Relaxed structures from a DFT study of a vacancy of Se beside a vacancy of Se in the same plane in free-standing monolayer 1T-HfSe2

They can include metastable forms and reference structures, such as a clean host or a free molecule. Learned potentials proposed many of the starting structures, and made any amorphous part.

A slab (Hf36Se70, charge +1, net moment 3 μB), relaxed in HSE06:
106
Lattice="22.623 0 0 -11.3115 19.5921 0 0 0 19" pbc="T T F"
Se 20.744 0.822 7.618
Se 18.625 4.493 7.618
Se 16.89 1.045 7.81
Se 14.948 4.409 7.885
Se 16.788 7.757 7.852
Se 11.341 17.192 7.852
Se 7.522 17.272 7.884
Se 9.392 1.107 8.04
Se 13.133 1.088 7.951
Se 11.26 4.39 8.019
Se 13.142 7.661 8.03
Se -1.882 14.132 8.044
Se 1.884 14.112 8.04
Se 5.661 14.088 8.018
Se 9.434 14.082 8.03
Se -3.784 17.428 8.044
Se -0.028 17.4 8.006
Se 3.738 17.361 7.951
Se 5.634 1.147 8.101
Se 7.544 4.398 8.109
Se 9.428 7.643 8.095
Se 0.039 10.837 8.101
Se -3.749 10.862 8.054
Se 3.81 10.866 8.109
Se 7.562 10.875 8.095
Se 11.306 10.882 8.086
Se 15.053 10.906 8.056
Se -5.664 14.146 8.065
Se 13.2 14.115 8.056
Se -7.55 17.446 8.054
Se 3.843 4.449 8.168
Se 2.003 7.635 8.168
Se 5.713 7.653 8.156
Se 1.777 1.333 8.263
Se -1.728 7.404 8.263
Hf 20.22 2.967 8.793
Hf 18.541 6.688 9.248
Hf 11.292 19.244 9.248
Hf 16.765 3.242 9.336
Hf 7.419 19.429 9.336
Hf 13.131 3.25 9.525
Hf 5.609 16.278 9.525
Hf 3.717 19.562 9.454
Hf 7.558 0.002 9.612
Hf 9.468 3.261 9.63
Hf 11.284 6.536 9.642
Hf 14.941 6.538 9.555
Hf -1.884 9.814 9.616
Hf 16.911 9.882 9.622
Hf 7.532 13.036 9.642
Hf -3.754 13.079 9.599
Hf 0.01 13.076 9.612
Hf 3.787 13.1 9.629
Hf 15.079 13.06 9.638
Hf 9.361 16.202 9.555
Hf 13.243 16.235 9.622
Hf -5.633 16.333 9.599
Hf -1.878 16.331 9.597
Hf 1.867 16.323 9.562
Hf -7.525 19.585 9.616
Hf -0.013 19.58 9.562
Hf 5.82 3.282 9.716
Se -0.367 4.142 9.694
Hf 7.62 6.56 9.714
Hf 9.449 9.81 9.688
Hf 13.169 9.806 9.658
Hf 1.981 9.931 9.716
Hf 5.72 9.851 9.714
Hf 11.306 13.034 9.658
Hf 2.246 3.423 9.797
Hf 3.973 6.648 9.823
Hf 0.316 6.765 9.797
Se 18.915 2.213 10.774
Se 17.045 5.408 10.924
Se 9.435 18.589 10.924
Se 15.115 2.164 11.022
Se -3.813 8.575 11.045
Se -9.563 18.534 11.045
Se 5.661 18.539 11.022
Se 1.905 18.516 11.099
Se 7.596 2.142 11.246
Se 11.347 2.15 11.157
Se 9.486 5.418 11.238
Se 13.228 5.4 11.151
Se 11.336 8.699 11.23
Se 15.091 8.671 11.151
Se -1.89 11.941 11.176
Se -5.638 11.974 11.195
Se 1.882 12.039 11.246
Se 5.664 12.038 11.238
Se 9.43 12 11.23
Se 13.21 11.981 11.211
Se -3.771 15.239 11.168
Se -0.002 15.246 11.158
Se -7.532 15.254 11.195
Se 3.765 15.284 11.156
Se 7.52 15.287 11.151
Se 11.284 15.265 11.151
Se -5.686 18.516 11.176
Se -1.88 18.499 11.158
Se 3.831 2.163 11.311
Se 5.773 5.443 11.318
Se 7.587 8.735 11.27
Se 0.018 8.768 11.311
Se 3.83 8.809 11.318
Se 2.07 5.549 11.382

A slab (Hf36Se70, net moment 2 μB), relaxed in HSE06:
106
Lattice="22.623 0 0 -11.3115 19.5921 0 0 0 19" pbc="T T F"
Se 20.742 0.826 7.625
Se 18.628 4.489 7.627
Se 16.881 1.04 7.808
Se 16.79 7.753 7.847
Se 11.338 17.195 7.845
Se 13.131 1.085 7.949
Se 14.95 4.403 7.872
Se 7.517 17.276 7.872
Se 9.39 1.102 8.036
Se 11.259 4.386 8.008
Se 13.142 7.658 8.014
Se -3.746 10.859 8.045
Se 15.055 10.906 8.043
Se -1.883 14.132 8.044
Se 1.878 14.112 8.036
Se 5.656 14.089 8.009
Se 9.432 14.084 8.014
Se 13.201 14.117 8.043
Se -7.551 17.448 8.044
Se -3.785 17.426 8.044
Se -0.03 17.398 7.997
Se 3.734 17.361 7.95
Se 5.632 1.144 8.099
Se 7.541 4.392 8.09
Se 9.428 7.64 8.074
Se 5.711 7.651 8.137
Se 0.035 10.836 8.101
Se 3.803 10.866 8.091
Se 7.56 10.876 8.075
Se 11.305 10.882 8.062
Se -5.664 14.146 8.059
Se 3.841 4.447 8.161
Se 2 7.634 8.163
Se 1.774 1.33 8.258
Se -1.73 7.402 8.262
Hf 20.217 2.964 8.812
Hf 18.54 6.687 9.249
Hf 11.291 19.243 9.247
Hf 16.765 3.242 9.337
Hf 7.419 19.429 9.337
Hf 13.13 3.247 9.516
Hf 14.939 6.535 9.544
Hf 9.359 16.201 9.545
Hf 5.606 16.279 9.518
Hf 3.719 19.563 9.455
Hf 7.556 0 9.611
Hf 9.467 3.258 9.621
Hf 11.284 6.535 9.625
Hf -1.886 9.812 9.619
Hf 13.169 9.805 9.639
Hf 16.91 9.882 9.613
Hf 7.53 13.036 9.625
Hf 11.305 13.033 9.638
Hf -3.757 13.078 9.598
Hf 0.007 13.075 9.612
Hf 3.785 13.101 9.622
Hf 15.077 13.059 9.627
Hf 13.242 16.235 9.614
Hf -5.635 16.33 9.598
Hf -1.879 16.331 9.598
Hf 1.865 16.324 9.562
Hf -7.527 19.583 9.616
Hf -0.012 19.576 9.561
Hf 5.818 3.283 9.709
Se -0.376 4.137 9.737
Hf 7.62 6.557 9.695
Hf 9.447 9.808 9.666
Hf 1.981 9.928 9.709
Hf 5.718 9.851 9.695
Hf 2.243 3.42 9.793
Hf 3.974 6.647 9.807
Hf 0.314 6.763 9.797
Se 18.906 2.208 10.791
Se 17.035 5.41 10.925
Se 9.433 18.581 10.923
Se 15.108 2.161 11.02
Se -3.818 8.574 11.047
Se -9.566 18.53 11.045
Se 5.656 18.535 11.02
Se 13.223 5.401 11.139
Se 15.086 8.672 11.144
Se 7.519 15.281 11.14
Se 11.282 15.261 11.144
Se 1.902 18.513 11.101
Se 7.595 2.143 11.239
Se 11.345 2.152 11.16
Se 9.485 5.419 11.224
Se 11.333 8.698 11.21
Se -1.892 11.941 11.175
Se -5.643 11.972 11.188
Se 1.883 12.036 11.239
Se 5.665 12.034 11.224
Se 9.429 11.996 11.211
Se 13.206 11.979 11.196
Se -7.535 15.249 11.189
Se -3.774 15.236 11.176
Se -0.004 15.241 11.159
Se 3.765 15.28 11.16
Se -5.687 18.514 11.174
Se -1.885 18.499 11.159
Se 3.827 2.165 11.314
Se 5.775 5.447 11.306
Se 7.586 8.734 11.254
Se 0.018 8.763 11.317
Se 3.834 8.808 11.306
Se 2.079 5.552 11.375

A slab (Hf36Se70), relaxed in HSE06:
106
Lattice="22.623 0 0 -11.3115 19.5921 0 0 0 19" pbc="T T F"
Se 20.743 0.833 7.626
Se 18.632 4.487 7.624
Se 16.879 1.038 7.806
Se 16.797 7.752 7.842
Se 11.341 17.201 7.841
Se 13.135 1.087 7.943
Se 14.956 4.401 7.865
Se 7.519 17.284 7.865
Se 3.738 17.362 7.943
Se 9.393 1.103 8.033
Se 11.263 4.389 8.006
Se 13.15 7.662 8.016
Se -3.74 10.861 8.045
Se 15.063 10.907 8.04
Se -1.878 14.134 8.036
Se 1.882 14.114 8.033
Se 5.662 14.091 8.006
Se 9.44 14.087 8.016
Se 13.207 14.122 8.04
Se -3.78 17.429 8.036
Se -0.025 17.401 7.992
Se -7.546 17.453 8.046
Se 5.634 1.15 8.089
Se 7.55 4.391 8.086
Se 9.433 7.642 8.062
Se 5.72 7.657 8.136
Se 0.043 10.835 8.088
Se 3.807 10.874 8.085
Se 7.564 10.879 8.061
Se 11.315 10.886 8.065
Se -5.658 14.149 8.058
Se 3.842 4.452 8.161
Se 2.005 7.632 8.161
Se 1.774 1.338 8.265
Se -1.725 7.399 8.264
Hf 20.214 2.964 8.823
Hf 18.543 6.679 9.243
Hf 11.286 19.249 9.243
Hf 16.767 3.234 9.332
Hf 7.414 19.435 9.332
Hf 13.13 3.244 9.513
Hf 14.939 6.521 9.538
Hf 9.346 16.208 9.538
Hf 5.604 16.28 9.513
Hf 3.714 19.56 9.454
Hf 3.787 0.004 9.612
Hf 7.555 0.003 9.607
Hf 9.469 3.258 9.616
Hf 11.284 6.536 9.621
Hf -1.874 9.809 9.612
Hf 13.17 9.8 9.636
Hf 16.916 9.876 9.613
Hf 7.532 13.035 9.62
Hf 11.302 13.036 9.636
Hf -7.542 13.061 9.623
Hf -3.75 13.076 9.589
Hf 0.01 13.072 9.607
Hf 3.786 13.102 9.616
Hf 13.241 16.242 9.614
Hf -5.633 16.337 9.589
Hf -1.874 16.333 9.593
Hf 1.865 16.323 9.557
Hf -0.013 19.577 9.557
Hf 5.82 3.29 9.705
Hf 7.622 6.56 9.691
Hf 9.444 9.806 9.659
Hf 1.988 9.926 9.705
Hf 5.722 9.851 9.691
Hf 2.248 3.428 9.799
Se -0.378 4.135 9.752
Hf 3.983 6.653 9.805
Hf 0.322 6.763 9.799
Se 18.899 2.204 10.8
Se 17.031 5.407 10.919
Se 9.428 18.577 10.919
Se 15.107 2.158 11.018
Se -3.817 8.57 11.042
Se -9.569 18.532 11.042
Se 5.652 18.536 11.018
Se 13.221 5.397 11.141
Se 15.083 8.663 11.134
Se 7.514 15.282 11.141
Se 11.273 15.262 11.134
Se 1.896 18.51 11.094
Se 7.595 2.143 11.234
Se 11.342 2.15 11.156
Se 9.482 5.416 11.214
Se 7.584 8.733 11.247
Se 11.33 8.697 11.21
Se -1.893 11.94 11.167
Se -5.645 11.969 11.184
Se 1.883 12.037 11.234
Se 5.661 12.035 11.214
Se 9.426 11.994 11.21
Se 13.202 11.976 11.187
Se -7.539 15.249 11.184
Se -3.776 15.235 11.164
Se -0.006 15.239 11.157
Se 3.763 15.278 11.156
Se -5.688 18.513 11.167
Se -1.888 18.498 11.157
Se 3.829 2.163 11.313
Se 5.777 5.448 11.309
Se 0.017 8.765 11.313
Se 3.836 8.81 11.309
Se 2.082 5.556 11.376

A slab (Hf36Se70, charge +2, net moment 2 μB), relaxed in r2SCAN+rVV10:
106
Lattice="22.5286 0 0 -11.2643 19.5103 0 0 0 19" pbc="T T F"
Se 20.657 0.799 7.604
Se 18.529 4.483 7.603
Se 16.822 1.041 7.83
Se 14.88 4.395 7.908
Se 16.716 7.729 7.878
Se 11.296 17.116 7.879
Se 7.491 17.193 7.908
Se 13.077 1.087 7.973
Se -0.027 17.327 8.025
Se 3.725 17.285 7.973
Se 5.615 1.146 8.126
Se 9.352 1.106 8.074
Se 11.209 4.378 8.068
Se 13.083 7.633 8.081
Se -3.737 10.819 8.077
Se 0.045 10.793 8.125
Se 11.257 10.835 8.143
Se 14.987 10.86 8.1
Se 1.879 14.05 8.073
Se 5.641 14.022 8.067
Se 9.397 14.017 8.081
Se -5.644 14.084 8.094
Se -1.874 14.073 8.065
Se 13.144 14.053 8.1
Se -7.518 17.368 8.077
Se -3.768 17.354 8.065
Se 3.829 4.434 8.203
Se 7.512 4.38 8.154
Se 2 7.602 8.202
Se 5.687 7.619 8.213
Se 9.387 7.613 8.154
Se 3.795 10.819 8.153
Se 7.531 10.827 8.154
Se 1.781 1.32 8.26
Se -1.721 7.386 8.26
Hf 20.129 2.951 8.749
Hf 18.476 6.652 9.246
Hf 11.244 19.179 9.247
Hf 16.699 3.234 9.341
Hf 7.395 19.348 9.341
Hf 3.694 19.475 9.465
Hf 13.074 3.23 9.55
Se -0.365 4.125 9.604
Hf 14.884 6.51 9.588
Hf -1.879 9.771 9.629
Hf -3.74 13.024 9.621
Hf -0.005 13.02 9.636
Hf 9.326 16.139 9.588
Hf 5.579 16.212 9.55
Hf -5.61 16.263 9.621
Hf -1.876 16.26 9.618
Hf 1.849 16.251 9.582
Hf -7.497 19.501 9.63
Hf -3.746 19.5 9.637
Hf -0.021 19.489 9.583
Hf 9.423 3.242 9.668
Hf 11.238 6.513 9.696
Hf -5.679 9.836 9.656
Hf 9.41 9.769 9.75
Hf 13.121 9.768 9.707
Hf -7.509 13.008 9.676
Hf 3.765 13.043 9.667
Hf 7.505 12.98 9.695
Hf 11.265 12.983 9.707
Hf -9.34 16.178 9.656
Hf 5.787 3.26 9.752
Hf 2.224 3.397 9.805
Hf 7.582 6.533 9.772
Hf 0.299 6.731 9.804
Hf 5.694 9.803 9.772
Hf 1.962 9.885 9.751
Hf 3.945 6.613 9.872
Se 18.86 2.218 10.757
Se 16.986 5.378 10.931
Se 9.396 18.524 10.931
Se 15.063 2.156 11.031
Se 5.643 18.47 11.031
Se -3.792 8.526 11.058
Se 1.898 18.438 11.111
Se -9.532 18.467 11.059
Se 11.3 2.137 11.184
Se 13.179 5.37 11.182
Se 15.034 8.626 11.186
Se -5.613 11.919 11.222
Se -1.887 11.889 11.195
Se -7.504 15.193 11.223
Se -3.757 15.173 11.19
Se -0.005 15.181 11.181
Se 3.746 15.221 11.184
Se 7.485 15.232 11.182
Se 11.232 15.211 11.186
Se -5.666 18.435 11.195
Se -1.874 18.418 11.181
Se 3.797 2.146 11.33
Se 7.558 2.126 11.271
Se 9.442 5.387 11.279
Se 0.002 8.719 11.329
Se 7.547 8.693 11.327
Se 11.29 8.659 11.281
Se 13.156 11.931 11.256
Se 1.865 11.986 11.271
Se 5.632 11.987 11.279
Se 9.389 11.951 11.281
Se 5.734 5.41 11.359
Se 2.031 5.509 11.397
Se 3.797 8.764 11.359

A slab (Hf36Se70, charge +2, net moment 2 μB), relaxed in rev-vdW-DF2:
106
Lattice="22.4991 0 0 -11.2495 19.4848 0 0 0 19" pbc="T T F"
Se 20.629 0.795 7.575
Se 18.502 4.477 7.575
Se 16.801 1.04 7.793
Se 13.057 1.09 7.929
Se 14.852 4.4 7.877
Se 16.684 7.726 7.858
Se 11.283 17.081 7.859
Se 7.487 17.157 7.877
Se 3.722 17.258 7.928
Se 9.338 1.111 8.036
Se 11.19 4.383 8.042
Se -3.738 10.803 8.046
Se 1.881 14.027 8.036
Se 5.641 13.994 8.042
Se -1.873 14.053 8.021
Se -7.513 17.34 8.047
Se -3.766 17.331 8.021
Se -0.028 17.304 7.975
Se 5.609 1.151 8.095
Se 7.502 4.384 8.135
Se 9.376 7.608 8.149
Se 13.061 7.629 8.071
Se 0.051 10.777 8.094
Se 3.798 10.8 8.134
Se 7.527 10.811 8.149
Se 11.241 10.82 8.138
Se 14.962 10.844 8.086
Se 9.388 13.992 8.071
Se 13.123 14.03 8.087
Se -5.643 14.062 8.065
Se 1.781 1.328 8.239
Se 3.827 4.435 8.196
Se -1.709 7.373 8.239
Se 2.005 7.592 8.196
Se 5.683 7.611 8.208
Hf 20.099 2.944 8.752
Hf 18.449 6.645 9.235
Hf 11.23 19.15 9.235
Hf 16.663 3.23 9.319
Hf 7.379 19.31 9.319
Hf 3.68 19.444 9.433
Hf 13.05 3.223 9.533
Hf 5.566 16.185 9.533
Hf 14.86 6.507 9.592
Hf -1.881 9.764 9.611
Hf -3.735 13.01 9.604
Hf -0.01 13.005 9.614
Hf 9.315 16.11 9.592
Hf -5.599 16.24 9.604
Hf -1.876 16.237 9.591
Hf 1.839 16.228 9.554
Hf -7.484 19.468 9.612
Hf -3.741 19.468 9.615
Hf -0.026 19.458 9.554
Hf 9.413 3.235 9.658
Se -0.383 4.109 9.689
Hf 11.222 6.51 9.707
Hf -5.672 9.829 9.662
Hf 13.107 9.76 9.722
Hf 1.961 9.882 9.749
Hf -7.496 12.992 9.68
Hf 3.758 13.03 9.657
Hf 7.499 12.958 9.707
Hf 11.256 12.965 9.722
Hf -9.323 16.154 9.662
Hf 5.789 3.252 9.75
Hf 2.228 3.389 9.816
Hf 7.576 6.529 9.787
Hf 0.299 6.73 9.815
Hf 5.692 9.791 9.787
Hf 9.404 9.759 9.771
Hf 3.944 6.607 9.891
Se 18.82 2.206 10.76
Se 16.966 5.365 10.935
Se 9.379 18.505 10.935
Se 15.04 2.148 11.028
Se 5.631 18.446 11.028
Se -3.783 8.512 11.067
Se -9.519 18.447 11.068
Se 1.895 18.414 11.101
Se 11.288 2.127 11.187
Se 13.164 5.354 11.198
Se 15.019 8.611 11.213
Se -5.598 11.909 11.24
Se -1.882 11.878 11.196
Se -7.484 15.177 11.241
Se -3.746 15.157 11.193
Se -0.004 15.165 11.177
Se 3.736 15.207 11.186
Se 7.468 15.218 11.198
Se 11.217 15.196 11.213
Se -5.654 18.41 11.197
Se -1.868 18.393 11.177
Se 3.804 2.134 11.344
Se 7.556 2.114 11.281
Se 9.434 5.371 11.301
Se 11.278 8.645 11.317
Se 0.001 8.722 11.344
Se 9.376 11.939 11.316
Se 13.144 11.919 11.287
Se 1.859 11.981 11.28
Se 5.619 11.98 11.3
Se 5.733 5.397 11.385
Se 2.036 5.506 11.425
Se 7.537 8.681 11.364
Se 3.79 8.762 11.385

A slab (Hf36Se70, charge +1, net moment 1 μB), relaxed in rev-vdW-DF2:
106
Lattice="22.4991 0 0 -11.2495 19.4848 0 0 0 19" pbc="T T F"
Se 20.625 0.8 7.586
Se 18.505 4.472 7.587
Se 16.792 1.035 7.796
Se 13.058 1.086 7.93
Se 14.856 4.394 7.867
Se 16.688 7.722 7.853
Se 11.282 17.087 7.853
Se 7.484 17.164 7.867
Se 3.719 17.26 7.929
Se 9.338 1.105 8.03
Se 11.193 4.378 8.028
Se -3.734 10.802 8.036
Se 1.876 14.03 8.03
Se 5.638 13.999 8.028
Se -1.872 14.054 8.019
Se -7.512 17.345 8.036
Se -3.764 17.331 8.019
Se -0.027 17.304 7.969
Se 5.608 1.147 8.089
Se 7.503 4.379 8.109
Se 9.38 7.607 8.12
Se 13.066 7.626 8.052
Se 0.048 10.778 8.089
Se 3.794 10.804 8.109
Se 7.528 10.814 8.12
Se 11.245 10.822 8.108
Se 14.968 10.845 8.07
Se 9.388 13.998 8.052
Se 13.126 14.035 8.07
Se -5.64 14.064 8.058
Se 1.776 1.329 8.238
Se 3.827 4.433 8.182
Se -1.711 7.368 8.238
Se 2.003 7.593 8.182
Se 5.684 7.612 8.181
Hf 20.094 2.941 8.774
Hf 18.448 6.646 9.238
Hf 11.229 19.149 9.238
Hf 16.661 3.228 9.325
Hf 7.376 19.31 9.325
Hf 3.683 19.446 9.442
Hf 13.049 3.22 9.527
Hf 5.564 16.186 9.527
Hf 9.416 3.234 9.645
Hf 14.858 6.503 9.582
Hf -1.88 9.765 9.609
Hf -3.734 13.011 9.599
Hf -0.006 13.007 9.611
Hf 3.758 13.033 9.645
Hf 9.31 16.111 9.582
Hf -5.598 16.24 9.599
Hf -1.873 16.238 9.591
Hf 1.841 16.23 9.555
Hf -7.482 19.469 9.61
Hf -3.738 19.471 9.611
Hf -0.023 19.459 9.555
Hf 5.792 3.257 9.734
Se -0.388 4.106 9.719
Hf 11.222 6.508 9.683
Hf -5.673 9.829 9.652
Hf 9.402 9.758 9.74
Hf 13.105 9.759 9.699
Hf 1.967 9.883 9.734
Hf -7.496 12.992 9.665
Hf 7.497 12.96 9.683
Hf 11.254 12.964 9.699
Hf -9.324 16.152 9.652
Hf 2.231 3.392 9.808
Hf 7.578 6.528 9.758
Hf 0.303 6.731 9.808
Hf 5.693 9.794 9.758
Hf 3.95 6.611 9.867
Se 18.809 2.199 10.779
Se 16.958 5.368 10.937
Se 9.378 18.497 10.937
Se 15.032 2.146 11.032
Se 5.624 18.44 11.032
Se -3.785 8.515 11.066
Se -9.518 18.445 11.066
Se 1.888 18.41 11.105
Se 11.284 2.13 11.189
Se 13.156 5.357 11.187
Se 15.013 8.613 11.203
Se -5.602 11.91 11.231
Se -1.883 11.877 11.192
Se -7.486 15.173 11.231
Se -3.749 15.155 11.195
Se -0.006 15.161 11.177
Se 3.737 15.202 11.189
Se 7.467 15.21 11.187
Se 11.216 15.19 11.203
Se -5.655 18.41 11.192
Se -1.873 18.394 11.177
Se 3.805 2.139 11.34
Se 7.555 2.118 11.27
Se 9.433 5.375 11.28
Se 11.274 8.645 11.29
Se 0.005 8.721 11.34
Se 7.538 8.682 11.339
Se 9.374 11.936 11.29
Se 13.141 11.917 11.265
Se 1.862 11.979 11.27
Se 5.622 11.977 11.28
Se 5.738 5.403 11.366
Se 2.047 5.512 11.414
Se 3.798 8.763 11.366

A slab (Hf36Se70, net moment 2 μB), relaxed in r2SCAN+rVV10:
106
Lattice="22.5286 0 0 -11.2643 19.5103 0 0 0 19" pbc="T T F"
Se 20.652 0.811 7.621
Se 18.536 4.474 7.622
Se 16.812 1.036 7.825
Se 14.884 4.387 7.895
Se 16.723 7.721 7.866
Se 11.293 17.125 7.865
Se 7.486 17.201 7.894
Se 13.078 1.083 7.965
Se 11.213 4.371 8.04
Se 13.088 7.627 8.044
Se 5.637 14.029 8.04
Se 9.395 14.025 8.044
Se -1.874 14.075 8.05
Se -0.027 17.327 8.008
Se 3.722 17.288 7.966
Se -3.767 17.353 8.05
Se 5.615 1.141 8.107
Se 9.353 1.102 8.05
Se 7.512 4.377 8.117
Se 9.391 7.611 8.112
Se -3.733 10.817 8.053
Se 0.041 10.795 8.109
Se 3.791 10.821 8.117
Se 7.531 10.831 8.113
Se 11.259 10.837 8.097
Se 14.992 10.86 8.067
Se -5.641 14.086 8.07
Se 1.875 14.053 8.051
Se 13.146 14.058 8.066
Se -7.517 17.372 8.052
Se 1.775 1.32 8.247
Se 3.833 4.434 8.175
Se -1.724 7.38 8.249
Se 2.001 7.606 8.175
Se 5.689 7.621 8.169
Hf 20.12 2.946 8.792
Hf 16.697 3.231 9.349
Hf 18.475 6.656 9.254
Hf 11.248 19.176 9.252
Hf 7.391 19.349 9.349
Hf 13.076 3.231 9.538
Hf 5.581 16.212 9.537
Hf 3.699 19.478 9.468
Hf 9.426 3.243 9.644
Se -0.369 4.122 9.639
Hf 14.883 6.511 9.569
Hf -5.682 9.841 9.632
Hf -1.878 9.774 9.619
Hf -7.509 13.007 9.647
Hf -3.74 13.025 9.605
Hf 0.002 13.023 9.621
Hf 3.766 13.045 9.644
Hf 9.326 16.138 9.568
Hf -9.338 16.173 9.631
Hf -5.609 16.262 9.605
Hf -1.872 16.261 9.605
Hf 1.853 16.255 9.573
Hf -7.493 19.5 9.617
Hf -3.739 19.504 9.62
Hf -0.015 19.491 9.573
Hf 5.791 3.264 9.723
Hf 7.587 6.533 9.731
Hf 11.239 6.512 9.66
Hf 5.697 9.808 9.731
Hf 9.411 9.769 9.704
Hf 13.119 9.767 9.668
Hf 1.968 9.886 9.724
Hf 7.504 12.981 9.66
Hf 11.264 12.982 9.668
Hf 2.23 3.4 9.784
Hf 3.953 6.617 9.834
Hf 0.306 6.734 9.786
Se 18.84 2.206 10.79
Se 16.977 5.384 10.935
Se 9.397 18.514 10.934
Se 15.051 2.153 11.034
Se 5.636 18.461 11.033
Se -3.791 8.536 11.055
Se 1.893 18.435 11.113
Se -9.523 18.463 11.053
Se 11.299 2.141 11.176
Se 13.174 5.377 11.163
Se 15.031 8.635 11.166
Se 11.29 8.663 11.243
Se -5.614 11.923 11.204
Se -1.883 11.891 11.183
Se 9.393 11.949 11.243
Se 13.156 11.931 11.224
Se -7.501 15.191 11.202
Se -3.757 15.173 11.182
Se -0.004 15.179 11.169
Se 3.75 15.218 11.176
Se 7.489 15.224 11.162
Se 11.239 15.204 11.165
Se -5.663 18.437 11.181
Se -1.876 18.42 11.169
Se 7.561 2.13 11.251
Se 3.802 2.154 11.317
Se 5.745 5.418 11.328
Se 9.445 5.394 11.253
Se 0.012 8.718 11.318
Se 7.554 8.697 11.29
Se 3.811 8.769 11.328
Se 1.871 11.986 11.252
Se 5.639 11.986 11.253
Se 2.05 5.518 11.379

A slab (Hf36Se70), relaxed in rev-vdW-DF2:
106
Lattice="22.4991 0 0 -11.2495 19.4848 0 0 0 19" pbc="T T F"
Se 20.623 0.809 7.595
Se 18.512 4.465 7.594
Se 16.788 1.033 7.798
Se 16.693 7.718 7.843
Se 11.281 17.093 7.843
Se 13.059 1.084 7.924
Se 14.86 4.389 7.86
Se 7.481 17.169 7.86
Se 3.719 17.262 7.924
Se 9.34 1.103 8.023
Se 11.195 4.374 8.01
Se 13.07 7.626 8.033
Se -3.73 10.803 8.028
Se 14.973 10.847 8.049
Se 1.875 14.032 8.022
Se 5.636 14.003 8.01
Se 9.389 14.001 8.033
Se 13.13 14.038 8.049
Se -5.635 14.066 8.048
Se -1.87 14.055 8.01
Se -7.508 17.348 8.028
Se -3.762 17.333 8.01
Se -0.026 17.305 7.966
Se 5.609 1.147 8.077
Se 7.508 4.377 8.092
Se 9.382 7.606 8.09
Se 0.048 10.779 8.077
Se 3.795 10.809 8.092
Se 7.528 10.817 8.09
Se 11.249 10.825 8.084
Se 1.774 1.33 8.238
Se 3.828 4.434 8.167
Se -1.711 7.366 8.238
Se 2.004 7.593 8.167
Se 5.689 7.614 8.159
Hf 20.09 2.939 8.801
Hf 18.447 6.646 9.24
Hf 11.229 19.148 9.24
Hf 16.655 3.223 9.329
Hf 7.369 19.307 9.329
Hf 3.679 19.444 9.446
Hf 13.046 3.222 9.522
Hf 5.564 16.182 9.522
Hf 9.416 3.236 9.633
Hf 14.855 6.499 9.568
Hf -5.676 9.83 9.638
Hf -1.876 9.765 9.604
Hf -7.497 12.991 9.65
Hf -3.734 13.01 9.591
Hf -0.003 13.007 9.606
Hf 3.761 13.031 9.633
Hf -9.324 16.149 9.638
Hf 9.306 16.11 9.568
Hf -5.599 16.241 9.591
Hf -1.873 16.238 9.586
Hf 1.841 16.229 9.552
Hf -7.48 19.472 9.604
Hf -3.736 19.473 9.606
Hf -0.024 19.46 9.552
Hf 5.796 3.261 9.722
Se -0.388 4.106 9.739
Hf 7.582 6.53 9.735
Hf 11.222 6.508 9.662
Hf 5.696 9.796 9.735
Hf 9.401 9.758 9.712
Hf 13.102 9.757 9.677
Hf 1.972 9.884 9.722
Hf 7.497 12.96 9.661
Hf 11.251 12.963 9.677
Hf 2.236 3.398 9.803
Hf 3.959 6.616 9.847
Hf 0.311 6.732 9.803
Se 18.792 2.19 10.796
Se 16.949 5.369 10.935
Se 9.374 18.488 10.935
Se 15.025 2.144 11.038
Se 5.619 18.436 11.038
Se -3.786 8.518 11.063
Se -9.516 18.441 11.063
Se 1.883 18.407 11.105
Se 11.279 2.13 11.183
Se 13.152 5.36 11.18
Se 15.008 8.615 11.186
Se -5.606 11.909 11.223
Se -1.885 11.877 11.185
Se 13.137 11.914 11.244
Se -7.489 15.17 11.223
Se -3.752 15.153 11.188
Se -0.008 15.159 11.176
Se 3.735 15.198 11.183
Se 7.468 15.205 11.18
Se 11.215 15.184 11.186
Se -5.656 18.409 11.185
Se -1.875 18.393 11.176
Se 3.809 2.141 11.333
Se 7.555 2.121 11.265
Se 9.432 5.378 11.262
Se 11.272 8.647 11.272
Se 0.008 8.723 11.333
Se 7.54 8.683 11.314
Se 9.374 11.933 11.272
Se 1.864 11.977 11.265
Se 5.623 11.974 11.262
Se 5.744 5.408 11.353
Se 2.057 5.517 11.406
Se 3.805 8.765 11.353
